Relaxed surfaces of HfYSn (I4/mmm)

Miller indices refer to the conventional cell with roughly a = 4.4 Å, c = 16.3 Å. A slab's termination, or an adsorbate's site, needn't be the most stable one. Unless it was free, the lattice is the bulk crystal's, which may come from another functional.

A (001) slab (4 Hf, 4 Sn and 4 Y atoms, net moment 4.6 μB), relaxed in r2SCAN:
12
Lattice="4.3538 0 0 0 4.3538 0 0 0 29.2111" pbc="T T F"
Y 0 0 7.82
Sn 2.177 2.177 8.309
Hf 2.177 0 10.486
Hf 0 2.177 10.486
Sn 2.177 2.177 12.625
Y 0 0 13.375
Y 2.177 2.177 15.836
Sn 0 0 16.586
Hf 2.177 0 18.725
Hf 0 2.177 18.725
Sn 0 0 20.902
Y 2.177 2.177 21.391

A (112) slab (8 Hf, 8 Sn and 8 Y atoms, net moment 11 μB), relaxed in r2SCAN:
24
Lattice="6.1572 0 0 0 8.7631 0 0 0 25.3307" pbc="T T F"
Sn 0 1.946 7.589
Y 3.079 2.617 8.034
Hf 1.486 8.294 8.491
Hf 4.671 8.294 8.491
Y 0 5.01 8.8
Sn 3.079 5.747 8.835
Sn 3.079 0.923 10.623
Y 0 1.601 10.817
Hf 1.536 7.141 11.22
Hf 4.621 7.141 11.22
Y 3.079 3.983 11.577
Sn 0 4.609 11.895
Sn 0 8.591 13.436
Y 3.079 0.454 13.753
Hf 1.536 6.059 14.111
Hf 4.621 6.059 14.111
Y 0 2.836 14.514
Sn 3.079 3.514 14.708
Sn 3.079 7.452 16.495
Y 0 8.19 16.531
Hf 1.486 4.906 16.84
Hf 4.671 4.906 16.84
Y 3.079 1.819 17.297
Sn 0 2.491 17.742

A (100) slab (10 Hf, 10 Sn and 10 Y atoms, net moment 11.6 μB), relaxed in r2SCAN:
30
Lattice="4.3538 0 0 0 16.4089 0 0 0 24.0076" pbc="T T F"
Sn 0 2.117 7.592
Sn 0 14.292 7.592
Hf 2.177 0 7.662
Y 0 5.422 7.707
Y 0 10.987 7.707
Hf 2.177 8.204 7.795
Hf 0 0 9.797
Y 2.177 2.809 9.798
Sn 2.177 6.026 9.838
Sn 2.177 10.383 9.838
Y 2.177 13.599 9.798
Hf 0 8.204 9.859
Hf 2.177 0 12.004
Sn 0 2.124 12.004
Y 0 5.335 12.004
Hf 2.177 8.204 12.004
Y 0 11.074 12.004
Sn 0 14.285 12.004
Hf 0 8.204 14.149
Hf 0 0 14.21
Y 2.177 2.809 14.209
Sn 2.177 6.026 14.17
Sn 2.177 10.383 14.17
Y 2.177 13.599 14.209
Hf 2.177 8.204 16.212
Hf 2.177 0 16.346
Y 0 5.422 16.301
Y 0 10.987 16.301
Sn 0 2.117 16.416
Sn 0 14.292 16.416

A (114) slab (10 Hf, 10 Sn and 10 Y atoms, net moment 14.6 μB), relaxed in r2SCAN:
30
Lattice="6.1572 0 0 3.0786 10.2579 0 0 0 26.1123" pbc="T T F"
Y 6.157 4.445 7.792
Sn 3.079 4.995 7.95
Sn 6.157 10.073 8.1
Hf 4.665 7.51 8.321
Hf 7.649 7.51 8.321
Y 6.157 0.316 8.726
Y 3.079 2.455 9.959
Sn 6.157 3 10.505
Hf 4.621 5.631 10.607
Hf 7.694 5.631 10.607
Sn 3.079 8.258 10.745
Y 6.157 8.869 11.12
Y 6.157 0.624 12.547
Sn 3.079 1.194 12.959
Hf 1.539 3.79 13.056
Hf 4.618 3.79 13.056
Sn 6.157 6.387 13.153
Y 3.079 6.957 13.565
Y 6.157 8.97 14.992
Sn 3.079 9.58 15.367
Hf 1.542 1.95 15.505
Hf 4.615 1.95 15.505
Sn 3.079 4.58 15.607
Y 6.157 5.126 16.153
Y 3.079 7.264 17.387
Hf 1.586 0.07 17.791
Hf 4.571 0.07 17.791
Sn 6.157 7.765 18.012
Sn 6.157 2.586 18.162
Y 3.079 3.135 18.32

A (116) slab (12 Hf, 12 Sn and 12 Y atoms, net moment 16.3 μB), relaxed in r2SCAN:
36
Lattice="6.1572 0 0 0 12.3537 0 0 0 27.7447" pbc="T T F"
Y 0 3.706 7.866
Sn 3.079 4.15 8.084
Hf 1.492 6.568 8.947
Hf 4.665 6.568 8.947
Sn 0 9.121 9.225
Y 3.079 1.407 9.758
Y 3.079 9.5 9.96
Sn 0 1.733 10.213
Hf 1.539 4.284 10.841
Hf 4.619 4.284 10.841
Sn 3.079 6.821 11.475
Y 0 11.284 11.632
Y 0 7.351 11.961
Sn 3.079 11.802 12.217
Hf 1.532 1.991 12.865
Hf 4.625 1.991 12.865
Sn 0 4.54 13.469
Y 3.079 9.049 13.736
Y 3.079 4.996 14.008
Sn 0 9.505 14.276
Hf 1.532 12.054 14.88
Hf 4.625 12.054 14.88
Sn 3.079 2.243 15.528
Y 0 6.694 15.784
Y 0 2.761 16.113
Sn 3.079 7.224 16.269
Hf 1.539 9.761 16.904
Hf 4.619 9.761 16.904
Sn 0 12.312 17.532
Y 3.079 4.545 17.785
Y 3.079 0.284 17.987
Sn 0 4.924 18.52
Hf 1.492 7.477 18.797
Hf 4.665 7.477 18.797
Sn 3.079 9.895 19.66
Y 0 10.339 19.878

A (323) slab (18 Hf, 18 Sn and 18 Y atoms, net moment 14 μB), relaxed in r2SCAN with the first 21 atoms held:
54
Lattice="10.7099 0 0 -0.9754 12.3151 0 0 0 25.8867" pbc="T T F"
Y 8.524 4.037 11.136
Hf 3.097 6.017 11.162
Y 8.38 7.998 11.187
Sn 9.599 10.883 11.622
Hf 4.867 8.466 11.751
Sn 0.136 6.049 11.881
Y 1.354 8.935 12.315
Hf 6.637 10.915 12.341
Y 2.186 0.581 12.367
Sn 3.404 3.466 12.801
Hf 9.382 1.049 12.931
Sn 3.676 10.947 13.06
Y 5.869 1.518 13.495
Hf 0.442 3.498 13.52
Y 5.726 5.479 13.546
Sn 6.944 8.364 13.98
Hf 2.212 5.947 14.11
Sn 8.191 3.53 14.239
Y 9.409 6.416 14.674
Hf 3.982 8.396 14.699
Y 9.265 10.377 14.725
Y 7.462 5.64 7.844
Sn 8.586 8.578 7.991
Sn 9.955 3.771 8.349
Hf 3.751 5.773 8.51
Y 0.323 6.619 8.866
Hf 5.751 8.429 8.943
Y 0.261 10.513 8.913
Sn 2.533 1.038 9.217
Sn 2.787 8.535 9.339
Hf 7.494 10.871 9.53
Hf 10.321 1.248 9.962
Y 4.837 3.041 10.045
Y 4.011 11.397 9.969
Hf 1.469 3.665 10.31
Sn 6.031 5.932 10.489
Sn 7.344 1.123 10.587
Hf 5.857 10.905 15.156
Sn 0.734 0.952 15.255
Sn 0.995 8.462 15.331
Y 3.053 2.969 15.848
Y 2.282 11.27 15.861
Hf 8.504 0.937 15.976
Hf 10.295 3.535 16.365
Sn 4.311 5.776 16.436
Sn 5.531 1.024 16.668
Hf 1.297 5.927 16.942
Y 6.852 3.873 16.959
Y 6.624 7.807 17.017
Hf 3.02 8.271 17.487
Sn 7.834 10.661 17.543
Hf 4.906 10.583 17.736
Sn 9.122 5.857 17.842
Y -0.402 8.707 18.03

A (213) slab (12 Hf, 12 Sn and 12 Y atoms, net moment 14 μB), relaxed in r2SCAN with the first 15 atoms held:
36
Lattice="8.7631 0 0 1.0816 9.6751 0 0 0 26.2662" pbc="T T F"
Y 3.928 7.398 11.239
Y 0.508 0.923 11.319
Hf 7.141 8.998 11.279
Sn 8.597 3.937 11.994
Hf 6.059 2.261 12.196
Sn 3.521 0.586 12.398
Y 2.847 3.6 13.073
Hf 6.059 5.2 13.113
Y 9.271 6.8 13.153
Sn 7.515 0.139 13.829
Hf 6.059 8.139 14.03
Sn 3.521 6.464 14.232
Hf 4.978 1.403 14.948
Y 2.847 9.478 14.908
Y 8.19 3.003 14.987
Y 2.78 8.777 7.986
Sn 0.823 1.971 8.205
Sn 5.746 8.295 8.647
Hf 7.131 0.301 8.794
Y 3.889 1.56 9.477
Hf 7.206 3.161 9.507
Y 1.572 4.684 9.607
Sn 0.91 7.7 10.083
Hf 7.097 6.187 10.283
Sn 4.643 4.407 10.481
Hf 5.027 4.294 15.805
Sn 7.51 6.02 15.756
Sn 2.425 2.682 15.966
Y 1.84 5.702 16.759
Hf 4.913 7.255 16.76
Y 8.207 8.892 16.796
Hf 3.86 0.53 17.542
Sn 6.423 2.181 17.645
Sn 2.493 8.54 17.996
Hf 3.898 3.509 18.319
Y 0.803 1.869 18.38

A (312) slab (16 Hf, 16 Sn and 16 Y atoms, net moment 20.1 μB), relaxed in r2SCAN with the first 20 atoms held:
48
Lattice="8.7631 0 0 4.4368 13.0705 0 0 0 25.4564" pbc="T T F"
Hf 7.141 3.089 10.692
Hf 4.978 9.624 10.692
Y 2.847 6.743 10.898
Sn 5.684 0.431 11.017
Sn 0.916 1.753 11.723
Y 8.19 8.512 11.843
Hf 6.059 5.631 12.049
Hf 12.659 12.166 12.049
Y 3.928 2.751 12.256
Sn 11.203 9.509 12.375
Sn 6.434 10.831 13.081
Y 9.271 4.519 13.2
Hf 7.141 1.638 13.407
Hf 4.978 8.174 13.407
Y 9.447 11.828 13.614
Sn 3.521 5.516 13.733
Sn 7.515 6.838 14.439
Y 1.59 0.526 14.558
Hf 6.059 4.181 14.765
Hf 3.896 10.716 14.765
Sn 1.929 0.691 7.66
Y 9.318 7.383 7.953
Hf 7.244 4.314 8.168
Sn 3.531 8.514 8.235
Hf 5.072 11.146 8.232
Y 4.957 1.647 8.282
Sn 7.552 9.703 8.956
Y 1.587 3.415 9.152
Hf 8.22 0.669 9.27
Hf 6.019 7.128 9.255
Sn 4.608 4.47 9.548
Y 10.554 10.751 9.572
Sn 8.583 5.748 10.388
Y 7.108 12.505 10.517
Y 10.529 7.835 14.94
Sn 4.617 1.521 15.068
Sn 8.591 2.799 15.908
Y 7.083 9.589 15.885
Hf 7.181 0.141 16.202
Hf 4.98 6.601 16.186
Y 2.849 3.854 16.304
Sn 10.084 10.637 16.501
Y 8.243 5.623 17.174
Hf 3.802 9.194 17.225
Sn 5.343 11.827 17.221
Hf 5.956 2.955 17.288
Y 8.319 12.957 17.503
Sn 2.508 6.578 17.797

A (213) slab (24 Hf, 24 Sn and 24 Y atoms, net moment 26.8 μB), relaxed in r2SCAN with the first 30 atoms held:
72
Lattice="9.7354 0 0 -1.9471 17.4176 0 0 0 26.3059" pbc="T T F"
Hf 0.974 0.653 11.319
Y 8.762 3.668 11.279
Hf 0 9.362 11.319
Y 7.788 12.376 11.279
Y 1.947 6.347 11.358
Y 0.974 15.056 11.358
Sn 4.868 7.352 12.034
Sn 3.894 16.061 12.034
Hf 3.894 0.979 12.236
Hf 2.921 9.688 12.236
Sn 1.947 3.315 12.438
Sn 0.974 12.024 12.438
Y 4.868 4.321 13.113
Y 3.894 13.029 13.113
Hf 6.815 1.306 13.153
Y 7.788 7 13.193
Hf 5.841 10.015 13.153
Y 6.815 15.709 13.193
Sn 0.974 8.005 13.868
Sn 0 16.714 13.868
Hf 0 1.632 14.07
Hf -0.974 10.341 14.07
Sn 7.788 3.968 14.272
Sn 6.815 12.677 14.272
Y 0.974 4.973 14.948
Y 0 13.682 14.948
Hf 2.921 1.959 14.987
Y 3.894 7.653 15.027
Hf 1.947 10.668 14.987
Y 2.921 16.362 15.027
Y -0.938 13.825 7.892
Hf 6.812 16.727 7.946
Y 0.267 4.988 8.024
Sn 3.014 6.163 8.244
Sn 1.976 14.799 8.268
Sn 0.074 1.948 8.61
Sn -0.869 10.73 8.696
Hf 0.061 17.025 8.741
Hf 1.074 8.437 8.828
Y 2.926 3.034 9.495
Hf 3.939 8.651 9.548
Y 1.978 11.755 9.486
Y 4.854 14.472 9.518
Hf 2.973 17.354 9.505
Y 5.798 5.716 9.631
Sn 8.727 6.71 10.126
Hf 6.94 9.095 10.315
Sn 7.79 15.378 10.3
Hf 7.842 0.361 10.457
Sn 5.849 2.641 10.511
Sn 4.895 11.345 10.527
Sn 6.807 8.68 15.794
Hf 4.814 10.96 15.849
Sn 5.814 17.393 15.779
Hf 5.716 2.226 15.991
Sn 2.919 13.36 16.006
Sn 3.929 4.611 16.18
Y 6.858 5.605 16.675
Hf 8.717 2.67 16.758
Y -0.005 8.286 16.811
Hf 7.736 11.385 16.801
Y 5.855 14.266 16.788
Y -1.005 16.983 16.82
Hf 1.847 2.883 17.478
Sn 3.79 0.591 17.61
Hf 0.912 11.714 17.565
Sn 2.847 9.373 17.696
Sn -1.002 13.94 18.038
Sn -0.093 5.157 18.062
Y 2.653 6.333 18.282
Hf 3.897 12.011 18.36
Y 1.911 14.913 18.414

A (323) slab (18 Hf, 18 Sn and 18 Y atoms, net moment 18.2 μB), relaxed in r2SCAN with the first 21 atoms held:
54
Lattice="10.7099 0 0 -0.9754 12.3151 0 0 0 26.1717" pbc="T T F"
Sn 2.519 1.087 11.187
Hf 7.522 10.985 11.317
Sn 2.791 8.569 11.447
Hf 10.267 1.119 11.907
Y 4.841 3.1 11.932
Y 4.009 11.454 11.881
Sn 6.059 5.985 12.367
Hf 1.327 3.568 12.496
Sn 7.306 1.151 12.626
Y 8.524 4.037 13.06
Hf 3.097 6.017 13.086
Y 8.38 7.998 13.111
Sn 9.599 10.883 13.546
Hf 4.867 8.466 13.675
Sn 0.136 6.049 13.805
Y 1.354 8.935 14.239
Y 2.186 0.581 14.291
Hf 6.637 10.915 14.265
Sn 3.404 3.466 14.725
Hf 9.382 1.049 14.855
Sn 3.676 10.947 14.984
Sn 0.594 11.171 7.617
Hf 6.159 8.206 8.22
Y 3.922 0.738 8.511
Y 2.998 9.19 8.456
Hf 8.469 10.911 8.512
Sn 5.142 3.644 8.735
Sn 5.469 11.051 8.919
Hf 0.396 1.035 9.113
Y 7.619 1.622 9.557
Hf 2.342 3.713 9.74
Y 7.473 5.521 9.697
Sn 8.69 8.394 9.944
Hf 4.165 6.233 9.958
Sn 10.03 3.67 10.096
Y 0.519 6.535 10.73
Y 0.317 10.505 10.787
Hf 5.742 8.587 10.87
Y 5.863 1.508 15.357
Hf 0.406 3.448 15.521
Y 5.672 5.48 15.463
Hf 2.206 5.97 16.011
Sn 6.939 8.317 16.059
Sn 8.177 3.582 16.167
Y 9.493 6.395 16.545
Hf 3.912 8.353 16.485
Y 9.261 10.393 16.632
Hf 5.759 10.909 17.084
Sn 0.688 0.942 17.219
Sn 1.059 8.38 17.404
Hf 8.36 1.025 17.58
Y 2.224 11.295 17.649
Y 3.097 2.847 17.677
Sn 5.539 0.874 18.504

A (213) slab (12 Hf, 12 Sn and 12 Y atoms, net moment 10.1 μB), relaxed in r2SCAN with the first 14 atoms held:
36
Lattice="8.7631 0 0 1.0816 9.6751 0 0 0 25.6303" pbc="T T F"
Sn 5.684 8.181 10.643
Y 3.928 1.52 11.319
Hf 7.141 3.12 11.358
Y 1.59 4.72 11.398
Sn 0.916 7.734 12.074
Hf 7.141 6.059 12.276
Sn 4.603 4.383 12.477
Y 0.508 0.923 13.232
Y 3.928 7.398 13.153
Hf 7.141 8.998 13.193
Sn 8.597 3.937 13.908
Hf 6.059 2.261 14.11
Sn 3.521 0.586 14.312
Y 2.847 3.6 14.987
Y 6.184 9.119 7.821
Y 2.571 2.572 7.915
Hf 8.169 0.872 8
Sn 1.986 5.64 8.334
Sn 5.703 2.385 8.663
Hf 8.266 4.041 8.77
Y 5.041 5.353 9.47
Hf 8.288 7.013 9.479
Y 2.659 8.52 9.535
Sn 0.912 1.849 10.331
Hf 7.092 0.216 10.529
Hf 6.051 5.218 14.976
Y 9.212 6.806 15.135
Sn 7.482 0.161 15.855
Hf 6.077 8.065 15.979
Sn 3.465 6.533 16.135
Y 2.858 9.546 16.743
Hf 4.935 1.482 16.771
Y 8.187 3.066 16.951
Hf 4.896 4.395 17.518
Sn 7.309 5.994 17.605
Sn 2.552 2.58 18.011
